Relaxed structures from a DFT study of interstitial Se inside the layer in free-standing monolayer WSe2 (2H) under 4% biaxial tension

They can include metastable forms and reference structures, such as a clean host or a free molecule. Learned potentials proposed many of the starting structures, and made any amorphous part.

A slab (Se73W36, charge +2), relaxed in rev-vdW-DF2:
109
Lattice="20.6193 0 0 -10.3097 17.8569 0 0 0 19" pbc="T T F"
Se 9.064 16.591 7.467
Se 17.165 2.243 7.849
Se -1.706 5.086 7.834
Se 15.447 5.195 7.771
Se -1.726 10.917 7.848
Se 3.332 13.814 7.837
Se -6.819 13.858 7.84
Se 1.506 16.762 7.774
Se 13.876 1.909 7.924
Se -0.043 1.978 7.908
Se 3.446 1.991 7.852
Se 6.876 1.993 7.863
Se 10.328 1.984 7.869
Se 12.036 4.942 7.868
Se 1.729 4.955 7.87
Se 5.162 4.961 7.862
Se 8.598 4.956 7.864
Se 3.45 7.929 7.853
Se 6.875 7.929 7.862
Se 10.303 7.928 7.861
Se -3.425 8.012 7.856
Se 0.019 7.961 7.856
Se 13.725 7.987 7.855
Se -5.149 10.923 7.854
Se 1.705 10.884 7.857
Se 5.164 10.906 7.871
Se 8.59 10.901 7.851
Se 12.043 10.899 7.857
Se -0.061 13.841 7.859
Se 10.404 13.814 7.873
Se -3.442 13.879 7.855
Se 6.855 13.929 7.909
Se 4.92 16.749 7.852
Se -8.48 16.821 7.873
Se -5.136 16.858 7.859
Se -1.773 16.858 7.858
W 3.492 0.019 9.501
W 6.859 0.006 9.502
W 15.809 0.792 9.499
W 1.73 2.958 9.5
W 5.155 2.979 9.501
W 8.602 2.972 9.501
W 12.067 2.953 9.5
W -1.699 3.17 9.498
W 15.494 3.395 9.498
W 6.88 5.948 9.5
W 10.318 5.945 9.499
W -3.442 6.045 9.498
W 0.013 5.99 9.498
W 3.447 5.958 9.499
W 13.736 6.015 9.498
W 1.736 8.917 9.499
W 5.155 8.916 9.499
W 8.589 8.927 9.5
W 12.016 8.937 9.499
W -5.162 8.962 9.499
W -1.701 8.962 9.499
W 10.321 11.847 9.5
W -6.856 11.902 9.5
W -3.435 11.903 9.5
W -0.021 11.872 9.5
W 3.409 11.874 9.5
W 6.895 11.903 9.5
W -8.494 14.825 9.501
W 1.633 14.839 9.501
W 4.995 14.766 9.501
W -5.144 14.867 9.502
W -1.752 14.87 9.502
W 8.746 14.908 9.5
Se 7.801 17.32 9.5
W 3.088 17.62 9.5
W 10.362 17.709 9.5
W -0.06 17.834 9.501
Se 13.877 1.909 11.075
Se -0.044 1.98 11.091
Se 3.445 1.992 11.15
Se 6.876 1.994 11.139
Se 10.33 1.986 11.132
Se 17.165 2.245 11.147
Se 12.037 4.943 11.13
Se 1.728 4.956 11.128
Se 5.162 4.963 11.138
Se 8.598 4.957 11.137
Se 3.449 7.929 11.146
Se 6.875 7.929 11.138
Se 10.303 7.928 11.137
Se -3.425 8.011 11.141
Se 0.018 7.961 11.141
Se 13.725 7.986 11.142
Se -5.149 10.921 11.146
Se 1.705 10.883 11.142
Se 5.164 10.906 11.128
Se 8.59 10.9 11.149
Se 12.043 10.898 11.143
Se -0.06 13.84 11.143
Se 10.404 13.813 11.128
Se -3.443 13.877 11.147
Se 6.855 13.929 11.091
Se -8.48 16.821 11.128
Se 4.921 16.751 11.148
Se -5.136 16.858 11.144
Se -1.773 16.858 11.145
Se -1.705 5.086 11.162
Se 15.448 5.194 11.225
Se -1.726 10.916 11.151
Se 3.332 13.814 11.164
Se -6.819 13.857 11.162
Se 1.506 16.762 11.228
Se 9.063 16.592 11.533

A slab (Se73W36, charge +1, net moment 1 μB), relaxed in rev-vdW-DF2:
109
Lattice="20.6193 0 0 -10.3097 17.8569 0 0 0 19" pbc="T T F"
Se 9.082 16.582 7.461
Se -1.709 5.09 7.841
Se 15.449 5.203 7.781
Se 3.328 13.816 7.841
Se -6.812 13.853 7.84
Se 1.5 16.757 7.781
Se 13.879 1.907 7.927
Se -0.043 1.957 7.912
Se 3.442 1.99 7.858
Se 6.878 1.992 7.865
Se 10.332 1.982 7.871
Se 17.164 2.254 7.855
Se 12.041 4.942 7.871
Se 1.72 4.955 7.874
Se 5.16 4.961 7.865
Se 8.599 4.956 7.867
Se 3.447 7.931 7.86
Se 6.875 7.931 7.865
Se 10.305 7.928 7.865
Se -3.424 8.02 7.857
Se 0.015 7.964 7.858
Se 13.728 7.991 7.858
Se -5.147 10.923 7.855
Se -1.728 10.918 7.851
Se 1.701 10.885 7.858
Se 5.16 10.914 7.874
Se 8.589 10.905 7.858
Se 12.048 10.896 7.857
Se -0.067 13.836 7.856
Se 10.417 13.807 7.872
Se -3.442 13.877 7.855
Se 6.876 13.94 7.912
Se 4.911 16.746 7.856
Se -8.467 16.813 7.873
Se -5.131 16.855 7.857
Se -1.775 16.853 7.858
W 3.5 0.009 9.501
W 6.86 0.003 9.501
W 15.813 0.79 9.501
W 12.074 2.949 9.501
W 1.722 2.957 9.5
W 5.157 2.978 9.501
W 8.604 2.97 9.502
W -1.699 3.167 9.501
W 15.497 3.391 9.5
W 6.879 5.949 9.501
W 10.321 5.945 9.501
W 0.008 5.999 9.501
W 3.444 5.954 9.501
W 13.736 6.024 9.501
W -3.445 6.064 9.501
W 1.729 8.922 9.501
W 5.157 8.922 9.501
W 8.591 8.925 9.501
W 12.019 8.938 9.501
W -5.158 8.966 9.501
W -1.703 8.965 9.501
W 10.334 11.845 9.501
W -6.853 11.898 9.501
W -3.436 11.904 9.502
W -0.025 11.873 9.501
W 3.4 11.874 9.501
W 6.891 11.911 9.5
W -8.484 14.818 9.5
W 1.616 14.832 9.501
W 4.998 14.768 9.501
W -5.139 14.866 9.501
W -1.753 14.864 9.502
W 8.765 14.905 9.5
Se 7.801 17.32 9.5
W 3.093 17.621 9.5
W 10.375 17.695 9.5
W -0.068 17.83 9.501
Se 13.879 1.907 11.072
Se -0.044 1.956 11.089
Se 3.442 1.99 11.143
Se 6.877 1.992 11.138
Se 10.332 1.982 11.131
Se 17.164 2.254 11.146
Se 12.041 4.941 11.131
Se 1.72 4.954 11.127
Se 5.16 4.961 11.138
Se 8.599 4.956 11.135
Se 3.447 7.931 11.142
Se 6.875 7.931 11.137
Se 10.305 7.929 11.138
Se -3.424 8.02 11.146
Se 0.015 7.964 11.144
Se 13.727 7.991 11.145
Se -5.148 10.923 11.148
Se 1.702 10.885 11.144
Se 5.161 10.914 11.128
Se 8.588 10.905 11.143
Se 12.048 10.896 11.145
Se -0.066 13.836 11.146
Se 10.416 13.807 11.128
Se -3.442 13.877 11.148
Se 6.876 13.941 11.089
Se 4.911 16.747 11.147
Se -8.468 16.813 11.128
Se -5.131 16.856 11.145
Se -1.775 16.854 11.144
Se -1.709 5.089 11.16
Se 15.449 5.202 11.221
Se -1.728 10.918 11.152
Se 3.329 13.816 11.161
Se -6.812 13.853 11.162
Se 1.5 16.757 11.221
Se 9.083 16.581 11.539

A slab (Se73W36, net moment 2 μB), relaxed in rev-vdW-DF2:
109
Lattice="20.6193 0 0 -10.3097 17.8569 0 0 0 19" pbc="T T F"
Se 9.1 16.571 7.456
Se -1.709 5.115 7.827
Se 15.456 5.202 7.783
Se -6.803 13.848 7.839
Se 3.309 13.804 7.827
Se 1.506 16.751 7.783
Se -0.047 1.941 7.927
Se 13.89 1.901 7.931
Se 3.439 1.992 7.861
Se 6.881 1.992 7.864
Se 10.339 1.978 7.872
Se 17.18 2.248 7.865
Se 12.048 4.939 7.872
Se 1.712 4.961 7.874
Se 5.159 4.961 7.867
Se 8.602 4.954 7.868
Se 3.443 7.933 7.863
Se 6.875 7.933 7.867
Se 10.307 7.926 7.864
Se -3.427 8.026 7.855
Se 0.011 7.973 7.856
Se 13.731 7.988 7.858
Se -5.146 10.923 7.853
Se -1.731 10.921 7.851
Se 1.692 10.885 7.856
Se 5.151 10.917 7.874
Se 8.585 10.906 7.861
Se 12.051 10.891 7.858
Se -0.072 13.835 7.855
Se 10.43 13.799 7.871
Se -3.441 13.876 7.853
Se 6.886 13.95 7.927
Se 4.927 16.735 7.865
Se -8.453 16.805 7.871
Se -5.124 16.855 7.858
Se -1.77 16.852 7.858
W 3.506 0.006 9.5
W 6.867 0.003 9.5
W 15.83 0.781 9.499
W 12.082 2.945 9.5
W 1.719 2.965 9.5
W 5.16 2.977 9.5
W 8.608 2.969 9.5
W -1.69 3.218 9.5
W 15.507 3.387 9.5
W 6.881 5.948 9.5
W 10.324 5.942 9.5
W 0.001 6.014 9.5
W 3.439 5.953 9.5
W 13.743 6.023 9.5
W -3.441 6.076 9.5
W 1.72 8.927 9.5
W 5.155 8.926 9.5
W 8.593 8.924 9.5
W 12.022 8.932 9.5
W -5.157 8.97 9.5
W -1.707 8.969 9.5
W 10.338 11.842 9.5
W -6.848 11.895 9.5
W -3.438 11.906 9.5
W -0.029 11.875 9.5
W 3.384 11.873 9.5
W 6.883 11.909 9.5
W 4.962 14.736 9.5
W -8.47 14.811 9.5
W 1.61 14.824 9.5
W -5.133 14.864 9.5
W -1.755 14.862 9.5
W 8.79 14.903 9.5
Se 7.814 17.317 9.499
W 3.103 17.614 9.5
W 10.391 17.673 9.5
W -0.062 17.825 9.5
Se -0.047 1.942 11.073
Se 13.89 1.901 11.069
Se 3.439 1.992 11.139
Se 6.881 1.992 11.136
Se 10.339 1.978 11.127
Se 17.18 2.248 11.134
Se 12.048 4.939 11.128
Se 1.712 4.961 11.126
Se 5.159 4.961 11.134
Se 8.602 4.954 11.132
Se 3.443 7.933 11.137
Se 6.874 7.933 11.134
Se 10.307 7.926 11.136
Se -3.426 8.026 11.145
Se 0.011 7.973 11.144
Se 13.731 7.988 11.142
Se -5.146 10.923 11.147
Se -1.731 10.92 11.149
Se 1.692 10.885 11.144
Se 5.151 10.917 11.126
Se 8.585 10.906 11.139
Se 12.051 10.891 11.142
Se -0.072 13.835 11.145
Se 10.431 13.8 11.129
Se -3.441 13.876 11.147
Se 6.886 13.95 11.073
Se 4.927 16.735 11.135
Se -8.453 16.804 11.13
Se -5.124 16.855 11.142
Se -1.77 16.852 11.142
Se -1.709 5.115 11.173
Se 15.456 5.202 11.216
Se -6.803 13.848 11.161
Se 3.309 13.804 11.172
Se 1.507 16.751 11.217
Se 9.1 16.571 11.544

A slab (Se73W36, charge -1, net moment 1 μB), relaxed in rev-vdW-DF2:
109
Lattice="20.6193 0 0 -10.3097 17.8569 0 0 0 19" pbc="T T F"
Se 9.091 16.575 7.454
Se -1.707 5.093 7.847
Se 15.458 5.217 7.783
Se 3.327 13.813 7.847
Se -6.811 13.853 7.844
Se 1.491 16.743 7.783
Se -0.044 1.934 7.92
Se 13.889 1.902 7.935
Se 3.437 1.988 7.866
Se 6.88 1.987 7.869
Se 10.341 1.964 7.883
Se 17.162 2.266 7.862
Se 8.61 4.95 7.872
Se 12.062 4.943 7.883
Se 1.716 4.956 7.876
Se 5.162 4.959 7.87
Se 3.446 7.931 7.865
Se 6.878 7.931 7.87
Se 10.311 7.929 7.869
Se -3.422 8.028 7.858
Se 0.014 7.968 7.859
Se 13.734 8.003 7.859
Se -5.146 10.927 7.855
Se -1.729 10.919 7.852
Se 1.698 10.885 7.858
Se 5.158 10.918 7.878
Se 8.59 10.911 7.867
Se 12.054 10.898 7.856
Se -0.072 13.83 7.859
Se 10.425 13.803 7.873
Se -3.446 13.873 7.856
Se 6.893 13.952 7.92
Se 4.898 16.74 7.863
Se -8.461 16.809 7.874
Se -5.131 16.85 7.856
Se -1.783 16.843 7.859
W 3.507 -0.002 9.501
W 15.819 0.787 9.501
W 12.09 2.941 9.501
W 1.715 2.961 9.5
W 5.158 2.974 9.501
W 8.607 2.962 9.501
W -1.705 3.166 9.5
W 15.498 3.4 9.501
W 6.886 5.945 9.501
W 10.331 5.945 9.501
W 0.009 6.008 9.5
W 3.441 5.952 9.5
W 13.762 6.046 9.501
W -3.442 6.077 9.501
W 1.725 8.925 9.501
W 5.158 8.924 9.501
W 8.595 8.927 9.501
W 12.024 8.946 9.501
W -5.154 8.977 9.501
W -1.701 8.97 9.501
W 10.348 11.845 9.501
W -6.85 11.896 9.501
W -3.437 11.905 9.501
W -0.026 11.868 9.501
W 3.391 11.87 9.501
W 6.886 11.916 9.501
W -8.483 14.818 9.501
W 1.607 14.825 9.501
W 4.998 14.773 9.5
W -5.137 14.866 9.501
W -1.761 14.856 9.501
W 8.783 14.906 9.5
Se 7.791 17.325 9.501
W 3.084 17.616 9.501
W 10.38 17.677 9.5
W -0.074 17.798 9.501
W -3.455 17.852 9.501
Se -0.044 1.934 11.08
Se 13.889 1.903 11.067
Se 3.437 1.988 11.135
Se 6.879 1.987 11.133
Se 10.341 1.965 11.119
Se 17.163 2.266 11.139
Se 8.61 4.95 11.129
Se 12.062 4.943 11.119
Se 1.716 4.955 11.124
Se 5.162 4.959 11.131
Se 3.446 7.931 11.136
Se 6.878 7.931 11.132
Se 10.311 7.929 11.133
Se -3.421 8.028 11.143
Se 0.015 7.967 11.142
Se 13.734 8.003 11.143
Se -5.146 10.927 11.146
Se -1.729 10.919 11.149
Se 1.699 10.885 11.143
Se 5.158 10.918 11.123
Se 8.59 10.911 11.134
Se 12.054 10.899 11.146
Se -0.072 13.83 11.143
Se 10.424 13.803 11.128
Se -3.446 13.873 11.146
Se 6.894 13.952 11.081
Se 4.898 16.74 11.138
Se -8.461 16.809 11.127
Se -5.131 16.85 11.146
Se -1.784 16.843 11.143
Se -1.707 5.093 11.154
Se 15.458 5.218 11.218
Se 3.327 13.813 11.154
Se -6.811 13.853 11.158
Se 1.491 16.742 11.219
Se 9.09 16.575 11.546

A slab (Se73W36, charge -2), relaxed in rev-vdW-DF2:
109
Lattice="20.6193 0 0 -10.3097 17.8569 0 0 0 19" pbc="T T F"
Se 9.098 16.572 7.454
Se -1.706 5.112 7.839
Se 15.464 5.216 7.786
Se 3.311 13.803 7.839
Se -6.809 13.851 7.847
Se 1.495 16.739 7.786
Se -0.045 1.931 7.931
Se 13.9 1.896 7.939
Se 3.434 1.989 7.871
Se 6.883 1.987 7.871
Se 10.348 1.96 7.888
Se 17.18 2.262 7.878
Se 8.612 4.948 7.875
Se 12.068 4.94 7.888
Se 1.708 4.963 7.881
Se 5.161 4.959 7.874
Se 3.442 7.934 7.871
Se 6.878 7.932 7.874
Se 10.312 7.926 7.871
Se -3.424 8.031 7.862
Se 0.01 7.977 7.857
Se 13.736 8.002 7.861
Se -5.147 10.928 7.856
Se -1.734 10.922 7.855
Se 1.688 10.885 7.857
Se 5.146 10.921 7.881
Se 8.586 10.912 7.871
Se 12.054 10.895 7.859
Se -0.076 13.831 7.862
Se 10.429 13.8 7.874
Se -3.447 13.873 7.856
Se 6.896 13.955 7.932
Se 4.912 16.729 7.878
Se -8.455 16.806 7.874
Se -1.781 16.841 7.861
Se -5.127 16.85 7.859
W 15.825 0.784 9.504
W 12.099 2.936 9.503
W 1.712 2.967 9.502
W 5.16 2.973 9.502
W 8.611 2.961 9.502
W -1.688 3.205 9.503
W 15.504 3.402 9.504
W 6.888 5.944 9.502
W 10.332 5.943 9.502
W -0.001 6.025 9.502
W 3.437 5.951 9.502
W 13.77 6.046 9.503
W -3.439 6.079 9.503
W 1.714 8.931 9.502
W 5.156 8.929 9.502
W 8.597 8.926 9.502
W 12.025 8.942 9.502
W -5.156 8.981 9.502
W -1.703 8.973 9.502
W 10.35 11.844 9.502
W -6.849 11.894 9.502
W -3.441 11.907 9.502
W -0.031 11.869 9.502
W 3.372 11.87 9.502
W 6.877 11.915 9.502
W 4.971 14.741 9.503
W -8.48 14.816 9.502
W 1.607 14.82 9.503
W -5.134 14.865 9.502
W -1.765 14.855 9.502
W 8.792 14.903 9.501
Se 7.793 17.326 9.503
W 3.087 17.611 9.503
W 10.391 17.672 9.501
W -0.07 17.79 9.503
W -6.8 17.852 9.502
W -3.45 17.853 9.502
Se -0.044 1.93 11.072
Se 13.9 1.896 11.068
Se 3.434 1.989 11.133
Se 6.882 1.987 11.133
Se 10.347 1.96 11.117
Se 17.18 2.263 11.129
Se 8.612 4.948 11.129
Se 12.068 4.94 11.117
Se 1.708 4.963 11.123
Se 5.161 4.959 11.13
Se 3.442 7.934 11.133
Se 6.878 7.932 11.13
Se 10.312 7.927 11.133
Se -3.424 8.031 11.142
Se 0.01 7.977 11.147
Se 13.736 8.003 11.144
Se -5.147 10.929 11.148
Se -1.734 10.922 11.149
Se 1.688 10.884 11.147
Se 5.147 10.921 11.123
Se 8.585 10.912 11.133
Se 12.054 10.896 11.145
Se -0.076 13.831 11.142
Se 10.428 13.8 11.129
Se -3.447 13.873 11.148
Se 6.897 13.955 11.072
Se 4.911 16.729 11.129
Se -8.456 16.806 11.129
Se -1.782 16.841 11.144
Se -5.127 16.85 11.145
Se -1.705 5.112 11.166
Se 15.463 5.217 11.22
Se 3.311 13.803 11.166
Se -6.809 13.851 11.157
Se 1.495 16.738 11.22
Se 9.095 16.574 11.546
